Relaxed surfaces of NaSb2Sn2 (R-3m)

Miller indices refer to the conventional cell with roughly a = 4.3 Å, c = 28.6 Å. A slab's termination, or an adsorbate's site, needn't be the most stable one. Unless it was free, the lattice is the bulk crystal's, which may come from another functional.

A (11-26) slab (6 Na, 12 Sb and 12 Sn atoms), relaxed in r2SCAN+rVV10:
30
Lattice="7.4202 0 0 2.4734 10.4549 0 0 0 26.3443" pbc="T T F"
Sb 3.399 2.949 7.33
Sn 2.527 0.429 8.424
Na 2.157 7.021 8.504
Sn 6.108 2.581 8.773
Sb 7.182 9.023 8.997
Sb 1.363 4.041 9.081
Sn 9.582 10.388 9.925
Na 6.193 6.121 10.132
Sn 2.557 2.064 10.879
Sb 3.669 8.116 11.052
Sb 5.085 3.348 11.347
Sn 6.176 9.448 11.722
Na 2.477 5.216 12.099
Sn 6.249 1.034 12.711
Sb 7.384 7.109 12.941
Sb 1.273 2.39 13.403
Sn 2.408 8.466 13.633
Na 6.18 4.283 14.245
Sn 2.481 0.052 14.623
Sb 3.572 6.151 14.997
Sb 4.988 1.383 15.292
Sn 6.099 7.436 15.465
Na 2.464 3.378 16.212
Sn 8.969 9.566 16.42
Sb 1.475 0.476 17.348
Sb 7.294 5.458 17.263
Sn 2.549 6.919 17.571
Na 6.5 2.478 17.84
Sn 6.13 9.071 17.921
Sb 5.258 6.55 19.014

A (0001) slab (2 Na, 4 Sb and 4 Sn atoms), relaxed in r2SCAN+rVV10:
10
Lattice="4.2841 0 0 -2.142 3.7101 0 0 0 31.6045" pbc="T T F"
Sn 0 0 7.529
Sb 0 2.473 8.982
Na 0 0 11.083
Sb 2.142 1.237 13.192
Sn 0 0 14.674
Sn 0 2.473 16.931
Sb 2.142 1.237 18.413
Na 0 2.473 20.522
Sb 0 0 22.623
Sn 0 2.473 24.075

A (1 0 -1 13) slab (6 Na, 12 Sb and 12 Sn atoms), relaxed in r2SCAN+rVV10:
30
Lattice="4.2841 0 0 -2.142 18.6929 0 0 0 26.7319" pbc="T T F"
Sn 0 1.52 7.753
Sb 0 18.452 7.934
Na 0 15.425 8.683
Sn 2.142 5.192 9.109
Sb 0 12.269 9.148
Sb 0 3.39 9.888
Sn 2.142 10.731 10.251
Na 0 0.013 10.574
Sb 2.142 15.412 11.11
Sn 0 8.287 11.211
Sb 2.142 6.414 11.754
Sn 0 13.564 11.77
Na 2.142 3.237 12.401
Sb 2.142 0.033 12.941
Sn 2.142 11.365 13.183
Sn 2.142 16.901 13.549
Sb 0 9.54 13.791
Na 0 6.335 14.331
Sb 0 3.158 14.978
Sn 0 14.701 14.961
Sn 2.142 1.285 15.521
Sb 2.142 12.854 15.621
Na 2.142 9.559 16.158
Sn 2.142 17.535 16.481
Sb 2.142 6.183 16.844
Sn 0 4.38 17.623
Sb 0 15.997 17.584
Na 0 12.84 18.049
Sb 0 9.813 18.798
Sn 2.142 8.053 18.979
